Relaxed structures from a DFT study of O2 adsorbed on Si-terminated Mo3Si(110)

They can include metastable forms and reference structures, such as a clean host or a free molecule. Learned potentials proposed many of the starting structures, and made any amorphous part.

A slab (Mo48O2Si24), relaxed in rev-vdW-DF2 with the first 32 atoms held:
74
Lattice="11.9807 0 0 -3.9936 11.2955 0 0 0 22.5" pbc="T T F"
Si 5.99 0 6
Si 9.984 1.412 6
Si 1.997 2.824 6
Si 5.99 4.236 6
Si -1.997 5.648 6
Si 1.997 7.06 6
Si 5.99 8.472 6
Si -1.997 9.884 6
Mo 0.499 0.706 6.865
Mo 3.494 0.706 6.865
Mo -0.499 3.53 6.865
Mo 8.486 3.53 6.865
Mo 4.493 6.354 6.865
Mo 7.488 6.354 6.865
Mo 0.499 9.178 6.865
Mo 3.494 9.178 6.865
Mo 7.987 0.706 7.729
Mo 5.99 2.118 7.729
Mo 3.994 3.53 7.729
Mo 1.997 4.942 7.729
Mo 0 6.354 7.729
Mo -1.997 7.766 7.729
Mo 7.987 9.178 7.729
Mo 5.99 10.589 7.729
Mo 1.498 2.118 8.594
Mo 10.483 2.118 8.594
Mo 6.489 4.942 8.594
Mo 9.485 4.942 8.594
Mo 2.496 7.766 8.594
Mo 5.491 7.766 8.594
Mo -1.498 10.589 8.594
Mo 1.498 10.589 8.594
Si 0.009 0.009 9.438
Si 3.988 1.401 9.434
Si 7.999 2.838 9.432
Si -0.004 4.231 9.433
Si 3.998 5.666 9.443
Si 7.979 7.047 9.439
Si 0.001 8.473 9.443
Si 3.987 9.87 9.437
Mo 9.424 0.617 10.319
Mo 6.553 0.794 10.315
Mo 5.435 3.445 10.315
Mo 2.558 3.615 10.306
Mo -1.446 6.439 10.304
Mo -2.527 9.08 10.328
Mo 6.55 9.258 10.316
Mo 1.423 6.298 10.355
Mo 2.006 9.179 11.135
Mo 0.005 10.599 11.149
Mo 1.996 0.713 11.154
Mo -0.006 2.111 11.155
Mo 9.972 3.52 11.155
Mo 7.99 4.932 11.16
Mo 5.994 6.347 11.163
Mo 4.002 7.77 11.167
Mo 0.413 4.821 12.044
Mo 4.452 2.052 12.099
Mo 7.529 2.17 12.113
Mo 3.539 4.995 12.104
Mo 8.456 7.683 12.102
Mo 4.45 10.519 12.11
Mo 7.531 10.655 12.102
Mo -0.384 7.982 12.217
Si 6.035 0.048 12.682
Si 9.933 1.343 12.688
Si 2.046 2.892 12.682
Si 5.95 4.168 12.686
Si -1.919 5.731 12.687
Si 6.054 8.531 12.687
Si -2.063 9.861 12.7
Si 2.046 6.987 12.766
O 0.2 8.076 14.076
O 1.457 7.323 14.345

A slab (Mo48O2Si24), relaxed in rev-vdW-DF2 with the first 32 atoms held:
74
Lattice="11.9807 0 0 -3.9936 11.2955 0 0 0 22.5" pbc="T T F"
Si 5.99 0 6
Si 9.984 1.412 6
Si 1.997 2.824 6
Si 5.99 4.236 6
Si -1.997 5.648 6
Si 1.997 7.06 6
Si 5.99 8.472 6
Si -1.997 9.884 6
Mo 0.499 0.706 6.865
Mo 3.494 0.706 6.865
Mo -0.499 3.53 6.865
Mo 8.486 3.53 6.865
Mo 4.493 6.354 6.865
Mo 7.488 6.354 6.865
Mo 0.499 9.178 6.865
Mo 3.494 9.178 6.865
Mo 7.987 0.706 7.729
Mo 5.99 2.118 7.729
Mo 3.994 3.53 7.729
Mo 1.997 4.942 7.729
Mo 0 6.354 7.729
Mo -1.997 7.766 7.729
Mo 7.987 9.178 7.729
Mo 5.99 10.589 7.729
Mo 1.498 2.118 8.594
Mo 10.483 2.118 8.594
Mo 6.489 4.942 8.594
Mo 9.485 4.942 8.594
Mo 2.496 7.766 8.594
Mo 5.491 7.766 8.594
Mo -1.498 10.589 8.594
Mo 1.498 10.589 8.594
Si 3.981 1.399 9.435
Si 8.003 2.831 9.45
Si -0.017 4.226 9.433
Si 4.002 5.661 9.427
Si 7.974 7.049 9.442
Si 0.001 8.481 9.435
Si 3.997 9.878 9.438
Si -3.985 11.292 9.434
Mo 6.551 0.788 10.306
Mo 5.435 3.442 10.311
Mo 2.563 3.614 10.313
Mo 1.433 6.264 10.315
Mo -1.446 6.435 10.317
Mo -2.579 9.118 10.323
Mo 6.561 9.272 10.333
Mo 9.477 0.615 10.36
Mo 0.022 2.137 11.101
Mo 3.984 7.751 11.149
Mo 1.989 0.702 11.165
Mo 9.984 3.525 11.179
Mo 7.981 4.934 11.173
Mo 5.981 6.347 11.152
Mo 1.988 9.165 11.15
Mo 0.005 10.584 11.152
Mo 4.443 2.057 12.094
Mo 7.493 2.171 12.127
Mo 0.449 4.869 12.102
Mo 3.534 4.997 12.101
Mo 8.421 7.715 12.103
Mo -0.451 7.82 12.101
Mo 4.415 10.484 12.058
Mo 7.614 10.714 12.284
Si 6.02 0.058 12.677
Si 9.811 1.422 12.747
Si 2.029 2.88 12.68
Si 5.935 4.18 12.69
Si -1.961 5.718 12.688
Si 1.95 6.985 12.686
Si 6.013 8.517 12.687
Si -1.992 9.802 12.694
O 11.175 1 13.812
O 7.24 10.84 14.221
